Relaxed structures: P-31c Ti6O(0001) on P6/mmm SrAg5(0001)

4 cells of Ti6O(0001) on 3 of SrAg5(0001), with [2-1-10] along [1-100]; the film is strained by −3.2% and −3.2% in the plane and +1.6% along its normal. The learned potential PET-MAD placed the film on the substrate, for up to three pairs of terminations. DFT then relaxed up to 6 Å on each side of the interface, with the rest of the substrate held and the rest of the film rigid, and the same atoms of each slab alone.

The interface (45 Ag, 12 O, 9 Sr and 72 Ti atoms), relaxed in r2SCAN+rVV10:
138
Lattice="0 9.8673 0 -8.5453 -4.9336 0 0 0 40.32" pbc="T T F"
Ag -5.697 -3.281 6.9
Ag -2.851 -1.643 6.897
Ag -2.848 1.652 6.9
Ag -5.699 3.29 6.897
Ag -0.002 3.29 6.897
Ag 0 6.586 6.9
Sr -8.544 -4.929 7.136
Sr -5.695 0.004 7.136
Sr -2.847 4.938 7.136
Ag -7.121 -2.467 9.208
Ag -4.273 -2.467 9.209
Ag -2.851 -0.002 9.208
Ag -7.122 2.467 9.209
Ag -4.272 2.467 9.208
Ag -1.425 2.467 9.209
Ag -5.7 4.931 9.208
Ag -0.003 4.931 9.208
Ag -1.424 7.401 9.208
Ag -5.697 -3.289 11.492
Ag -2.848 -1.645 11.492
Sr -5.697 0 11.492
Sr 0 0 11.492
Ag -2.848 1.644 11.492
Ag -5.697 3.289 11.492
Ag 0 3.289 11.492
Sr -2.848 4.934 11.492
Ag 0 6.578 11.492
Ag -7.115 -2.475 13.757
Ag -8.539 -0.009 13.759
Ag -2.842 -0.008 13.761
Ag -7.111 2.462 13.76
Ag -4.265 2.461 13.754
Ag -1.415 2.463 13.76
Ag -5.69 4.925 13.759
Ag -4.263 7.397 13.758
Ag -1.415 7.397 13.756
Ag -8.517 -1.66 16.013
Ag -8.524 1.624 15.996
Ag -2.83 1.631 15.996
Ag -5.666 3.269 16.01
Ag -5.671 6.563 15.996
Ag -2.822 8.2 16.012
Sr -5.666 -0.023 16.411
Sr -8.514 4.912 16.406
Sr -2.815 4.912 16.419
Ag -7.089 -2.494 18.314
Ag -8.51 -0.012 18.31
Ag -2.82 -0.011 18.302
Ag -7.102 2.444 18.3
Ag -4.242 2.446 18.319
Ag -1.402 2.436 18.304
Ag -5.67 4.921 18.303
Ag -4.25 7.371 18.309
Ag -1.389 7.379 18.315
Ti -7.11 -0.835 20.625
Ti -4.309 -0.797 20.596
Ti -1.437 -0.825 20.624
Ti -5.72 1.619 20.617
Ti -0.01 1.644 20.63
Ti -7.147 4.117 20.604
Ti -4.268 4.13 20.622
Ti -1.475 4.121 20.589
Ti -2.841 6.559 20.624
Ti -8.544 1.636 20.66
Ti -2.854 1.639 20.659
Ti -5.697 6.569 20.657
Ti -5.696 3.276 22.849
Ti -7.139 -4.122 22.874
Ti -5.698 -1.659 22.88
Ti -2.878 -1.653 22.857
Ti -7.13 0.81 22.886
Ti -4.286 0.831 22.879
Ti -1.422 0.807 22.875
Ti -2.864 3.283 22.881
Ti -0.018 3.312 22.855
Ti -1.423 5.747 22.88
Ti -4.275 5.762 22.885
Ti -0.01 8.236 22.872
O -4.281 -2.469 24.134
O -0.011 0 24.133
O -4.289 2.47 24.13
O -0.008 4.932 24.134
Ti -5.7 -3.28 25.396
Ti -7.145 -0.823 25.393
Ti -4.279 -0.832 25.388
Ti -1.431 -0.815 25.392
Ti -2.873 1.649 25.395
Ti -0.008 1.637 25.391
Ti -5.704 1.655 25.394
Ti -7.145 4.114 25.392
Ti -4.282 4.102 25.392
Ti -1.43 4.119 25.389
Ti -2.869 6.583 25.393
Ti -0.007 6.566 25.395
Ti -5.71 -1.639 27.677
Ti -7.122 0.818 27.679
Ti -4.288 0.813 27.677
Ti -1.437 0.828 27.677
Ti -5.71 3.295 27.677
Ti -2.849 3.285 27.679
Ti -0.015 3.279 27.677
Ti -4.288 5.746 27.677
Ti -7.122 5.752 27.679
Ti -1.437 5.761 27.677
Ti -2.849 8.219 27.679
Ti -0.015 8.213 27.677
O -5.706 -0.002 28.928
O -1.433 2.464 28.928
O -5.706 4.931 28.928
O -1.433 7.398 28.928
Ti -7.123 -0.823 30.166
Ti -4.289 -0.821 30.167
Ti -5.703 1.633 30.166
Ti -2.85 1.644 30.166
Ti -0.016 1.646 30.167
Ti -7.123 4.111 30.166
Ti -4.289 4.113 30.167
Ti -1.43 4.099 30.166
Ti -5.703 6.566 30.166
Ti -2.85 6.578 30.166
Ti -0.016 6.58 30.167
Ti -1.43 9.033 30.166
Ti -7.156 -4.127 32.424
Ti -5.684 -1.661 32.429
Ti -2.883 -1.66 32.424
Ti -7.156 0.807 32.424
Ti -1.411 0.806 32.429
Ti -4.28 0.853 32.426
Ti -5.684 3.273 32.429
Ti -2.883 3.274 32.424
Ti -0.008 3.32 32.426
Ti -1.411 5.739 32.429
Ti -4.28 5.786 32.426
Ti -0.008 8.253 32.426
O -4.281 -2.467 33.463
O -0.008 0 33.463
O -4.281 2.466 33.463
O -0.008 4.933 33.463

The strained slab of P-31c Ti6O(0001) alone (12 O and 72 Ti atoms), relaxed in r2SCAN+rVV10:
84
Lattice="0 9.8673 0 -8.5453 -4.9336 0 0 0 25.92" pbc="T T F"
Ti -7.093 -0.849 6.528
Ti -5.696 1.628 6.545
Ti -2.819 1.621 6.526
Ti -7.091 4.087 6.53
Ti -1.423 4.094 6.547
Ti -5.698 6.561 6.543
Ti -2.818 6.554 6.528
Ti -1.426 9.025 6.545
Ti -8.533 -3.293 6.558
Ti -4.26 -0.827 6.56
Ti -8.535 1.641 6.556
Ti -4.263 4.105 6.559
Ti -5.678 -1.669 8.761
Ti -8.535 -1.632 8.757
Ti -7.125 0.795 8.756
Ti -4.262 0.836 8.755
Ti -1.405 0.798 8.759
Ti -8.535 3.302 8.755
Ti -5.678 3.264 8.762
Ti -2.852 3.262 8.757
Ti -7.124 5.729 8.758
Ti -1.405 5.732 8.761
Ti -4.263 5.769 8.754
Ti -2.852 8.195 8.759
O -8.538 -0.007 10.031
O -4.266 2.459 10.031
O -8.539 4.926 10.031
O -4.266 7.392 10.031
Ti -8.535 -3.306 11.29
Ti -7.126 -0.826 11.291
Ti -4.262 -0.839 11.29
Ti -8.535 1.628 11.29
Ti -5.685 1.643 11.291
Ti -2.853 1.64 11.291
Ti -7.126 4.107 11.291
Ti -4.263 4.095 11.29
Ti -1.413 4.111 11.291
Ti -5.686 6.577 11.291
Ti -2.853 6.574 11.291
Ti -1.413 9.044 11.291
Ti -8.542 -1.663 13.573
Ti -5.691 -1.648 13.573
Ti -7.104 0.81 13.575
Ti -4.269 0.804 13.573
Ti -1.419 0.819 13.573
Ti -8.542 3.271 13.573
Ti -5.691 3.286 13.573
Ti -2.831 3.276 13.575
Ti -7.104 5.743 13.575
Ti -4.269 5.738 13.573
Ti -1.419 5.753 13.573
Ti -2.831 8.21 13.575
O -5.688 -0.011 14.825
O -1.415 2.456 14.825
O -5.688 4.923 14.825
O -1.415 7.39 14.825
Ti -8.543 -3.296 16.064
Ti -7.104 -0.831 16.062
Ti -4.27 -0.829 16.064
Ti -8.543 1.637 16.064
Ti -5.684 1.624 16.062
Ti -2.832 1.635 16.062
Ti -7.104 4.102 16.062
Ti -4.27 4.104 16.064
Ti -1.412 4.091 16.062
Ti -5.684 6.558 16.062
Ti -2.832 6.569 16.062
Ti -1.412 9.024 16.062
Ti -5.666 -1.67 18.326
Ti -8.535 -1.623 18.323
Ti -7.138 0.798 18.32
Ti -4.262 0.844 18.323
Ti -1.393 0.797 18.326
Ti -8.535 3.311 18.323
Ti -5.666 3.264 18.326
Ti -2.865 3.265 18.32
Ti -7.138 5.732 18.32
Ti -1.393 5.731 18.326
Ti -4.262 5.778 18.323
Ti -2.865 8.199 18.32
O -8.535 -0.009 19.359
O -4.262 2.458 19.359
O -8.535 4.925 19.359
O -4.262 7.391 19.359

The interface (45 Ag, 12 O, 9 Sr and 72 Ti atoms), relaxed in r2SCAN+rVV10:
138
Lattice="0 9.8673 0 -8.5453 -4.9336 0 0 0 40.32" pbc="T T F"
Ag -7.127 -2.464 6.824
Ag -4.277 -2.462 6.823
Ag -2.854 0.004 6.825
Ag -7.126 2.471 6.823
Ag -4.279 2.469 6.824
Ag -1.429 2.471 6.823
Ag -5.702 4.938 6.825
Ag -0.006 4.938 6.825
Ag -1.43 7.403 6.824
Sr -8.542 -4.931 8.958
Sr -5.693 0.002 8.958
Sr -2.845 4.936 8.958
Ag -5.696 -3.284 9.078
Ag -8.541 -1.641 9.079
Ag -2.845 -1.641 9.079
Ag -2.848 1.65 9.078
Ag -5.693 3.293 9.079
Ag 0.001 6.583 9.078
Ag -7.121 -2.467 11.338
Ag -4.273 -2.467 11.338
Ag -2.848 0 11.338
Ag -7.121 2.467 11.338
Ag -4.273 2.467 11.338
Ag -1.424 2.467 11.338
Ag -5.697 4.934 11.338
Ag 0 4.934 11.338
Ag -1.424 7.4 11.338
Sr -5.698 0 13.506
Sr -0.001 0 13.508
Sr -2.849 4.933 13.506
Ag -5.7 -3.289 13.621
Ag -2.848 -1.645 13.623
Ag -2.853 1.646 13.621
Ag -5.696 3.288 13.625
Ag 0 3.287 13.623
Ag -0.003 6.58 13.621
Ag -7.123 -2.472 15.888
Ag -4.275 -2.468 15.894
Ag -2.85 -0.001 15.897
Ag -7.122 2.465 15.898
Ag -4.273 2.464 15.892
Ag -1.426 2.464 15.896
Ag -5.698 4.932 15.899
Ag -0.002 4.932 15.893
Ag -1.424 7.4 15.889
Sr -5.699 -0.004 17.741
Sr -0.003 -0.002 17.75
Sr -2.848 4.931 17.74
Ag -5.705 -3.288 18.267
Ag -8.532 -1.655 18.265
Ag -2.86 1.646 18.271
Ag -5.68 3.276 18.273
Ag -0.011 6.577 18.266
Ag -2.837 8.208 18.266
Ti -7.134 -2.497 20.614
Ti -8.534 -0.01 20.634
Ti -2.874 -0.012 20.636
Ti -4.267 2.447 20.63
Ti -7.138 2.454 20.639
Ti -1.432 2.47 20.637
Ti -5.706 4.931 20.643
Ti -4.268 7.373 20.636
Ti -1.417 7.402 20.616
Ti -5.703 -0.03 20.915
Ti -0.022 -0.005 20.921
Ti -2.844 4.928 20.912
Ti -5.706 -3.279 22.908
Ti -2.841 1.624 22.905
Ti -0.022 6.558 22.909
Ti -7.143 -0.863 22.983
Ti -4.266 -0.857 22.994
Ti -1.463 -0.831 22.985
Ti -5.706 1.664 22.975
Ti -0.022 1.659 22.988
Ti -7.108 4.085 22.987
Ti -4.303 4.086 22.979
Ti -1.406 4.103 22.992
Ti -2.838 6.59 22.984
O -5.707 -1.658 24.225
O -1.438 0.815 24.225
O -5.705 3.279 24.241
O -1.429 5.75 24.225
Ti -7.121 -2.473 25.48
Ti -4.294 -2.477 25.48
Ti -5.704 -0.024 25.499
Ti -2.856 0.004 25.481
Ti -0.026 -0.002 25.501
Ti -1.435 2.449 25.479
Ti -7.126 2.465 25.485
Ti -4.291 2.459 25.487
Ti -5.701 4.918 25.485
Ti -2.847 4.936 25.501
Ti -0.018 4.93 25.481
Ti -1.423 7.383 25.478
Ti -7.133 -0.824 27.769
Ti -4.272 -0.833 27.771
Ti -5.711 1.628 27.77
Ti -2.86 1.643 27.769
Ti 0 1.634 27.771
Ti -7.133 4.11 27.769
Ti -4.272 4.1 27.771
Ti -1.438 4.095 27.77
Ti -5.711 6.562 27.77
Ti -2.86 6.577 27.769
Ti 0 6.567 27.771
Ti -1.438 9.028 27.77
O -7.129 0.813 29.021
O -2.856 3.28 29.021
O -7.129 5.747 29.021
O -2.856 8.213 29.021
Ti -7.126 -2.486 30.258
Ti -5.712 -0.005 30.26
Ti -2.853 -0.019 30.258
Ti -7.126 2.448 30.258
Ti -4.273 2.459 30.258
Ti -1.439 2.461 30.26
Ti -5.712 4.928 30.26
Ti -2.853 4.915 30.258
Ti 0 4.926 30.258
Ti -4.273 7.393 30.258
Ti -1.439 7.395 30.26
Ti 0 9.86 30.258
Ti -5.704 -3.265 32.519
Ti -7.107 -0.846 32.522
Ti -4.307 -0.844 32.516
Ti -1.431 -0.799 32.519
Ti -2.834 1.621 32.522
Ti -0.034 1.622 32.516
Ti -5.704 1.668 32.519
Ti -7.107 4.088 32.522
Ti -4.307 4.089 32.516
Ti -1.431 4.135 32.519
Ti -2.834 6.555 32.522
Ti -0.034 6.556 32.516
O -5.704 -1.652 33.555
O -1.431 0.815 33.555
O -5.704 3.282 33.555
O -1.431 5.749 33.555

The interface (45 Ag, 12 O, 9 Sr and 72 Ti atoms), relaxed in r2SCAN+rVV10:
138
Lattice="0 9.8673 0 -8.5453 -4.9336 0 0 0 40.32" pbc="T T F"
Ag -7.127 -2.464 7.217
Ag -4.277 -2.462 7.217
Ag -2.854 0.004 7.218
Ag -7.126 2.471 7.217
Ag -4.279 2.469 7.217
Ag -1.429 2.471 7.217
Ag -5.702 4.938 7.218
Ag -0.006 4.938 7.218
Ag -1.43 7.403 7.217
Sr -8.542 -4.931 9.352
Sr -5.693 0.002 9.352
Sr -2.845 4.936 9.352
Ag -5.696 -3.284 9.472
Ag -8.541 -1.641 9.472
Ag -2.845 -1.641 9.472
Ag -2.848 1.65 9.472
Ag -5.693 3.293 9.472
Ag 0.001 6.583 9.472
Ag -7.121 -2.467 11.731
Ag -4.273 -2.467 11.731
Ag -2.848 0 11.731
Ag -7.121 2.467 11.731
Ag -4.273 2.467 11.731
Ag -1.424 2.467 11.731
Ag -5.697 4.934 11.731
Ag 0 4.934 11.731
Ag -1.424 7.4 11.731
Sr -5.702 0.022 13.913
Sr -8.529 4.923 13.937
Sr -2.871 4.924 13.919
Ag -5.696 -3.228 14.015
Ag -2.8 1.615 14.016
Ag -5.697 3.289 13.975
Ag -0.057 6.548 14.014
Ag -2.856 -1.639 14.055
Ag -0.01 3.288 14.055
Ag -7.161 2.459 16.191
Ag -4.252 2.451 16.193
Ag -5.71 4.968 16.196
Ag -7.138 -2.484 16.365
Ag -2.872 0.009 16.367
Ag -1.448 2.482 16.369
Ag -0.002 4.945 16.354
Ag -4.279 7.389 16.361
Ag -1.422 7.421 16.368
Sr -5.714 -0.126 18.215
Sr -0.127 0.074 18.243
Sr -2.754 5.004 18.224
Ag -5.701 3.279 18.3
Ag -8.299 1.785 18.738
Ag -3.142 1.798 18.749
Ag -0.013 3.32 18.75
Ag -5.691 6.297 18.74
Ag -2.877 -1.639 18.761
O -5.711 -1.361 20.299
O -1.237 0.73 20.304
O -1.674 5.654 20.299
O -5.743 3.332 20.439
Ti -7.12 -2.354 21.235
Ti -4.341 -2.38 21.282
Ti -2.818 0.031 21.264
Ti -1.418 2.437 21.253
Ti -0.116 4.956 21.258
Ti -1.5 7.368 21.264
Ti -7.173 2.495 21.376
Ti -4.305 2.494 21.367
Ti -5.74 4.981 21.383
Ti -5.723 0.114 21.538
Ti -2.954 4.926 21.543
Ti -8.521 4.923 21.553
Ti -5.76 -3.232 23.593
Ti -7.176 -0.77 23.601
Ti -4.281 -0.791 23.622
Ti -1.484 -0.819 23.619
Ti -2.855 1.682 23.584
Ti -0.007 1.694 23.603
Ti -1.467 4.113 23.61
Ti -2.897 6.635 23.617
Ti -0.048 6.585 23.591
Ti -5.747 1.711 23.709
Ti -7.122 4.138 23.716
Ti -4.332 4.116 23.71
O -7.165 -4.058 24.896
O -2.89 -1.613 24.893
O -7.178 0.845 24.894
O -2.872 3.311 24.895
Ti -7.171 -2.444 26.155
Ti -4.304 -2.432 26.154
Ti -5.745 0.045 26.154
Ti -2.898 0.023 26.155
Ti -0.031 0.035 26.154
Ti -7.171 2.49 26.155
Ti -4.304 2.502 26.154
Ti -1.473 2.512 26.154
Ti -5.745 4.979 26.154
Ti -2.898 4.957 26.155
Ti -0.031 4.969 26.154
Ti -1.473 7.446 26.154
Ti -5.735 -3.244 28.434
Ti -7.158 -0.796 28.433
Ti -4.328 -0.787 28.433
Ti -1.462 -0.777 28.434
Ti -5.735 1.69 28.434
Ti -2.885 1.67 28.433
Ti -0.055 1.68 28.433
Ti -7.158 4.137 28.433
Ti -4.328 4.147 28.433
Ti -1.462 4.157 28.434
Ti -2.885 6.604 28.433
Ti -0.055 6.613 28.433
O -5.739 -1.607 29.686
O -1.467 0.859 29.686
O -5.739 3.326 29.686
O -1.467 5.793 29.686
Ti -7.154 -2.429 30.914
Ti -4.324 -2.424 30.915
Ti -5.737 0.025 30.912
Ti -2.882 0.038 30.914
Ti -0.051 0.043 30.915
Ti -7.154 2.505 30.914
Ti -4.324 2.51 30.915
Ti -1.465 2.492 30.912
Ti -5.737 4.958 30.912
Ti -2.882 4.972 30.914
Ti -0.051 4.976 30.915
Ti -1.465 7.425 30.912
Ti -5.745 -3.264 33.154
Ti -7.176 -0.782 33.152
Ti -4.313 -0.781 33.166
Ti -1.472 -0.797 33.154
Ti -5.745 1.669 33.154
Ti -2.904 1.685 33.152
Ti -0.04 1.686 33.166
Ti -1.472 4.136 33.154
Ti -7.176 4.152 33.152
Ti -4.313 4.152 33.166
Ti -2.904 6.619 33.152
Ti -0.04 6.619 33.166

The strained slab of P-31c Ti6O(0001) alone (12 O and 72 Ti atoms), relaxed in r2SCAN+rVV10:
84
Lattice="0 9.8673 0 -8.5453 -4.9336 0 0 0 25.92" pbc="T T F"
O -5.737 -1.613 6.546
O -1.465 0.854 6.546
O -5.737 3.32 6.546
O -1.465 5.787 6.546
Ti -7.151 -2.417 7.572
Ti -4.34 -2.425 7.577
Ti -5.743 0.01 7.571
Ti -0.068 0.042 7.577
Ti -2.878 0.051 7.571
Ti -7.15 2.517 7.571
Ti -4.34 2.509 7.577
Ti -1.47 2.477 7.572
Ti -5.743 4.944 7.571
Ti -2.878 4.984 7.571
Ti -0.068 4.976 7.577
Ti -1.47 7.411 7.571
Ti -5.759 -3.254 9.822
Ti -7.157 -0.773 9.821
Ti -4.315 -0.801 9.824
Ti -1.487 -0.787 9.821
Ti -5.759 1.68 9.822
Ti -2.885 1.694 9.821
Ti -0.043 1.666 9.825
Ti -4.315 4.133 9.824
Ti -1.487 4.147 9.822
Ti -7.157 4.16 9.821
Ti -2.884 6.627 9.821
Ti -0.042 6.6 9.824
O -7.17 -4.074 11.085
O -2.897 -1.607 11.085
O -7.17 0.859 11.085
O -2.897 3.326 11.085
Ti -7.178 -2.44 12.347
Ti -4.311 -2.428 12.347
Ti -5.753 0.049 12.346
Ti -2.905 0.027 12.347
Ti -0.038 0.039 12.347
Ti -7.178 2.494 12.347
Ti -4.311 2.506 12.347
Ti -1.48 2.516 12.346
Ti -5.753 4.983 12.346
Ti -2.905 4.961 12.347
Ti -0.038 4.973 12.347
Ti -1.48 7.449 12.346
Ti -5.742 -3.24 14.626
Ti -7.165 -0.793 14.625
Ti -4.335 -0.783 14.625
Ti -1.469 -0.773 14.626
Ti -5.742 1.694 14.626
Ti -2.892 1.674 14.625
Ti -0.063 1.684 14.625
Ti -7.165 4.141 14.625
Ti -4.335 4.151 14.625
Ti -1.469 4.161 14.626
Ti -2.892 6.608 14.625
Ti -0.063 6.617 14.625
O -5.746 -1.604 15.878
O -1.474 0.863 15.878
O -5.746 3.33 15.878
O -1.474 5.797 15.878
Ti -7.162 -2.425 17.106
Ti -4.331 -2.42 17.107
Ti -5.745 0.029 17.105
Ti -2.889 0.042 17.106
Ti -0.059 0.047 17.107
Ti -7.162 2.509 17.106
Ti -4.331 2.513 17.107
Ti -1.472 2.495 17.105
Ti -5.745 4.962 17.105
Ti -2.889 4.976 17.106
Ti -0.059 4.98 17.107
Ti -1.472 7.429 17.105
Ti -5.752 -3.26 19.346
Ti -7.183 -0.778 19.344
Ti -1.48 -0.794 19.346
Ti -5.752 1.673 19.346
Ti -2.911 1.689 19.344
Ti -1.48 4.14 19.346
Ti -7.183 4.156 19.344
Ti -2.911 6.623 19.344
Ti -4.32 -0.777 19.358
Ti -0.048 1.689 19.358
Ti -4.32 4.156 19.358
Ti -0.048 6.623 19.358
